Relaxed structures from a DFT study of SiH4 adsorbed on bare monoclinic HfO2(-111)

They can include metastable forms and reference structures, such as a clean host or a free molecule. Learned potentials proposed many of the starting structures, and made any amorphous part.

A slab (H4Hf36O72Si), relaxed in r2SCAN+rVV10 with the first 36 atoms held:
113
Lattice="11.8704 0 0 -4.9449 11.0328 0 0 0 26" pbc="T T F"
O 7.925 3.174 5
O 2.319 6.852 5
O -3.286 10.529 5
O 10.59 0.415 5.448
O 4.985 4.093 5.448
O -0.62 7.771 5.448
O 4.385 0.5 5.553
O -1.22 4.177 5.553
O 5.045 7.855 5.553
O 8.164 0.628 5.949
Hf 9.442 2.306 5.904
O 2.559 4.306 5.949
Hf 3.837 5.984 5.904
O -3.046 7.983 5.949
Hf -1.768 9.662 5.904
O 1.771 1.988 6.135
O 8.036 5.665 6.135
O 2.431 9.343 6.135
Hf 3.791 2.556 6.16
Hf -1.815 6.234 6.16
Hf 4.451 9.911 6.16
Hf 6.25 0.095 6.445
Hf 0.579 0.316 6.425
Hf 0.645 3.773 6.445
Hf 6.844 3.994 6.425
Hf 6.91 7.45 6.445
Hf 1.239 7.671 6.425
O 5.826 2.099 6.943
O 0.221 5.776 6.943
O 6.486 9.454 6.943
O -0.571 2.208 7.154
O 5.695 5.886 7.154
O 0.089 9.564 7.154
O 8.513 3.061 7.492
O 2.908 6.738 7.492
O -2.697 10.416 7.492
O 3.73 2.874 8.131
O -1.871 6.561 8.134
O 4.394 10.242 8.13
O 6.631 0.172 8.503
O 1.028 3.862 8.495
O 7.297 7.528 8.499
O 0.226 0.261 8.73
O 6.492 3.939 8.732
O 0.89 7.622 8.732
Hf 5.493 2.023 9.044
Hf -0.123 5.699 9.034
Hf 6.143 9.377 9.031
O -1.396 4.111 9.212
O 4.882 7.781 9.214
O 4.224 0.426 9.261
Hf -0.282 2.243 9.267
Hf 5.981 5.911 9.276
Hf 0.365 9.591 9.299
Hf 8.53 3.523 9.515
O 4.029 5.356 9.548
Hf 2.935 7.206 9.481
O -1.587 9.02 9.544
Hf -2.678 10.884 9.491
O 9.65 1.672 9.567
Hf 8.376 0.097 9.739
Hf 2.767 3.761 9.74
Hf -2.84 7.423 9.746
O 1.764 1.833 10.04
O 8.028 5.503 10.055
O 2.437 9.192 10.051
O 7.223 1.912 10.285
O 1.614 5.607 10.278
O -3.994 9.265 10.28
O 4.526 2.943 10.625
O -1.071 6.588 10.649
O 5.186 10.247 10.634
O -0.255 2.743 11.264
O 5.987 6.333 11.299
O 0.357 9.895 11.336
O 8.786 3.545 11.649
O 3.203 7.253 11.608
O -2.395 10.9 11.613
O 2.426 3.695 11.822
O -3.182 7.337 11.836
O 3.095 11.016 11.815
Hf 1.378 1.795 12.332
Hf 2.002 5.687 12.339
Hf 2.126 9.09 12.26
Hf -3.62 9.329 12.331
Hf 7.606 1.952 12.415
Hf 7.667 5.419 12.362
O 0.228 0.098 12.625
O 5.597 1.39 12.607
Hf 4.454 3.203 12.606
Hf -1.132 6.895 12.621
Hf 5.134 10.573 12.606
O 6.481 3.729 12.736
O 0.087 5.16 12.799
O 0.904 7.49 12.758
O 6.359 8.807 12.83
Hf -1.2 3.47 12.855
Hf 5.079 7.121 12.889
Hf -0.67 10.828 12.852
O 9.587 1.577 13.133
O 3.859 5.292 13.226
O -1.741 8.947 13.235
O 3.225 1.694 13.267
O -2.332 5.356 13.319
O 3.938 9.017 13.307
O 0.329 2.623 13.761
O 6.6 6.267 13.784
O 1.196 10.132 13.776
H 7.497 0.974 14.294
H 4.505 0.144 14.836
Si 6.132 0.413 14.896
H 5.758 1.841 15.25
H 1.589 10.823 16.179

A slab (H4Hf36O72Si), relaxed in r2SCAN+rVV10 with the first 36 atoms held:
113
Lattice="11.8704 0 0 -4.9449 11.0328 0 0 0 26" pbc="T T F"
O 7.925 3.174 5
O 2.319 6.852 5
O -3.286 10.529 5
O 10.59 0.415 5.448
O 4.985 4.093 5.448
O -0.62 7.771 5.448
O 4.385 0.5 5.553
O -1.22 4.177 5.553
O 5.045 7.855 5.553
O 8.164 0.628 5.949
Hf 9.442 2.306 5.904
O 2.559 4.306 5.949
Hf 3.837 5.984 5.904
O -3.046 7.983 5.949
Hf -1.768 9.662 5.904
O 1.771 1.988 6.135
O 8.036 5.665 6.135
O 2.431 9.343 6.135
Hf 3.791 2.556 6.16
Hf -1.815 6.234 6.16
Hf 4.451 9.911 6.16
Hf 6.25 0.095 6.445
Hf 0.579 0.316 6.425
Hf 0.645 3.773 6.445
Hf 6.844 3.994 6.425
Hf 6.91 7.45 6.445
Hf 1.239 7.671 6.425
O 5.826 2.099 6.943
O 0.221 5.776 6.943
O 6.486 9.454 6.943
O -0.571 2.208 7.154
O 5.695 5.886 7.154
O 0.089 9.564 7.154
O 8.513 3.061 7.492
O 2.908 6.738 7.492
O -2.697 10.416 7.492
O 3.738 2.895 8.131
O -1.867 6.576 8.131
O 4.398 10.254 8.129
O 6.637 0.183 8.496
O 1.033 3.86 8.496
O 7.298 7.537 8.497
O 0.226 0.263 8.736
O 6.492 3.942 8.733
O 0.886 7.618 8.733
Hf 5.487 2.023 9.032
Hf -0.12 5.702 9.032
Hf 6.146 9.381 9.037
O 4.213 0.431 9.194
O -1.394 4.11 9.181
O 4.874 7.784 9.189
Hf -0.287 2.241 9.273
Hf 5.979 5.919 9.273
Hf 0.375 9.597 9.273
Hf 8.54 3.543 9.499
Hf 2.934 7.218 9.498
Hf -2.672 10.891 9.502
O 9.647 1.673 9.589
O 4.039 5.348 9.578
O -1.563 9.025 9.581
Hf 8.375 0.075 9.743
Hf 2.768 3.757 9.739
Hf -2.84 7.436 9.743
O 1.764 1.838 10.042
O 8.027 5.519 10.044
O 2.422 9.194 10.041
O 7.222 1.921 10.277
O 1.615 5.596 10.278
O -3.985 9.272 10.279
O 4.516 2.883 10.645
O -1.093 6.555 10.647
O 5.158 10.221 10.641
O -0.245 2.769 11.27
O 6.007 6.406 11.28
O 0.41 10.09 11.278
O 8.826 3.579 11.619
O 3.222 7.246 11.615
O -2.371 10.925 11.625
O 8.035 0.009 11.837
O 2.433 3.685 11.831
O -3.179 7.367 11.836
Hf 1.414 1.79 12.327
Hf 7.609 2.015 12.326
Hf 7.678 5.47 12.348
Hf 2.005 5.685 12.329
Hf 2.074 9.142 12.344
Hf -3.597 9.369 12.34
O 0.2 0.132 12.503
Hf 4.464 3.225 12.614
O 6.483 3.8 12.633
Hf -1.138 6.906 12.615
O 0.88 7.473 12.62
Hf 5.116 10.591 12.622
O 5.699 1.483 12.842
O 6.355 8.84 12.841
Hf -1.184 3.48 12.866
O 0.101 5.157 12.865
Hf 5.072 7.153 12.866
Hf -0.52 10.832 12.867
O 9.47 1.617 13.22
O 3.869 5.286 13.226
O -1.711 8.95 13.211
O 3.268 1.687 13.325
O -2.335 5.368 13.326
O 3.926 9.03 13.323
O 0.318 2.571 13.767
O 6.594 6.29 13.775
O 0.995 9.958 13.773
H -3.807 9.825 14.82
H 5.792 10.724 14.909
Si 6.794 9.867 15.607
H 6.267 8.504 15.805
H 7.09 10.529 16.897

A slab (H4Hf36O72Si), relaxed in r2SCAN+rVV10 with the first 36 atoms held:
113
Lattice="11.8704 0 0 -4.9449 11.0328 0 0 0 26" pbc="T T F"
O 7.925 3.174 5
O 2.319 6.852 5
O -3.286 10.529 5
O 10.59 0.415 5.448
O 4.985 4.093 5.448
O -0.62 7.771 5.448
O 4.385 0.5 5.553
O -1.22 4.177 5.553
O 5.045 7.855 5.553
O 8.164 0.628 5.949
Hf 9.442 2.306 5.904
O 2.559 4.306 5.949
Hf 3.837 5.984 5.904
O -3.046 7.983 5.949
Hf -1.768 9.662 5.904
O 1.771 1.988 6.135
O 8.036 5.665 6.135
O 2.431 9.343 6.135
Hf 3.791 2.556 6.16
Hf -1.815 6.234 6.16
Hf 4.451 9.911 6.16
Hf 6.25 0.095 6.445
Hf 0.579 0.316 6.425
Hf 0.645 3.773 6.445
Hf 6.844 3.994 6.425
Hf 6.91 7.45 6.445
Hf 1.239 7.671 6.425
O 5.826 2.099 6.943
O 0.221 5.776 6.943
O 6.486 9.454 6.943
O -0.571 2.208 7.154
O 5.695 5.886 7.154
O 0.089 9.564 7.154
O 8.513 3.061 7.492
O 2.908 6.738 7.492
O -2.697 10.416 7.492
O 3.739 2.892 8.129
O -1.874 6.549 8.132
O 4.395 10.244 8.129
O 6.637 0.182 8.498
O 1.027 3.857 8.506
O 7.296 7.536 8.496
O 0.228 0.269 8.74
O 6.49 3.939 8.732
O 0.882 7.614 8.728
Hf 5.487 2.024 9.032
Hf -0.117 5.701 9.033
Hf 6.144 9.383 9.032
O 4.22 0.426 9.199
O 4.875 7.787 9.2
Hf -0.296 2.247 9.328
O -1.383 4.104 9.253
Hf 5.981 5.918 9.271
Hf 0.376 9.591 9.273
Hf 8.537 3.533 9.505
Hf 2.933 7.216 9.5
Hf -2.668 10.877 9.475
O 9.631 1.673 9.569
O 4.04 5.349 9.569
O -1.572 9.023 9.557
Hf 8.37 0.074 9.741
Hf 2.773 3.767 9.733
Hf -2.842 7.432 9.739
O 1.793 1.83 10.029
O 8.024 5.511 10.043
O 2.418 9.185 10.031
O 7.224 1.926 10.282
O 1.616 5.597 10.279
O -3.99 9.281 10.273
O 4.517 2.886 10.64
O -1.079 6.584 10.637
O 5.179 10.252 10.639
O 5.992 6.394 11.278
O 0.382 10.045 11.286
O -0.246 2.599 11.354
O 3.21 7.239 11.621
O -2.399 10.93 11.603
O 8.824 3.577 11.659
O 2.419 3.665 11.818
O -3.19 7.371 11.81
O 3.048 11.004 11.809
Hf 1.467 1.706 12.217
Hf 7.611 1.981 12.332
Hf 7.647 5.467 12.34
Hf 1.994 5.664 12.334
Hf 2.072 9.124 12.346
Hf -3.613 9.352 12.333
Hf 4.467 3.219 12.611
O 6.477 3.781 12.621
Hf -1.141 6.923 12.603
O 0.88 7.449 12.649
Hf 5.117 10.579 12.613
O 0.24 0.106 12.691
O 5.699 1.462 12.839
O 6.354 8.813 12.812
O 0.085 5.118 12.852
Hf 5.063 7.154 12.871
Hf -0.517 10.817 12.882
Hf -1.302 3.564 12.965
O 9.485 1.522 13.122
O 3.855 5.263 13.219
O -1.74 8.958 13.211
O 3.275 1.671 13.293
O -2.357 5.429 13.268
O 3.925 9.035 13.323
O 0.47 2.557 13.847
O 6.572 6.276 13.771
O 0.992 9.946 13.776
H 10.232 3.388 14.793
Si 0.283 1.895 15.352
H 1.469 1 15.534
H 10.961 1.015 15.459
H 0.309 2.915 16.42
